Relaxed point defects in LaCu5 (Cmcm)

Each is one defect in a periodic cell, named by the atoms that it adds and removes. Nearby atoms may have rearranged, and its site needn't be the most stable one. Unless it was free, the lattice is the bulk crystal's, which may come from another functional.

One interstitial H atom (Cu20HLa4), relaxed in r2SCAN with the lattice free:
25
Lattice="0.0302 -9.3858 9.1642 -0.0302 9.3858 -18.3284 4.3988 14.0649 -13.7463" pbc="T T T"
La 4.374 20.406 -28.632
Cu 2.98 15.778 -24.05
Cu 2.255 14.765 -21.738
Cu 1.372 11.09 -19.468
Cu 2.221 13.374 -19.468
Cu 2.111 10.056 -17.195
Cu 2.933 12.354 -17.166
Cu 4.367 14.042 -16.03
Cu 2.153 8.662 -14.886
Cu 1.444 7.671 -12.581
Cu 2.928 6.362 -10.303
Cu 2.285 5.379 -8.033
La 0 3.156 -7.947
Cu 0.002 0.002 -6.868
Cu 1.515 1.622 -5.721
Cu 2.221 4.009 -5.721
Cu 0.002 0.002 -4.575
Cu 4.397 4.657 -4.577
Cu 2.141 0.671 -3.412
Cu 2.964 2.969 -3.441
La 0.01 -3.111 -1.139
Cu 2.142 -0.682 -1.139
Cu 1.474 -1.715 1.139
H 0.576 -5.366 3.443
La 0.031 -6.23 5.669
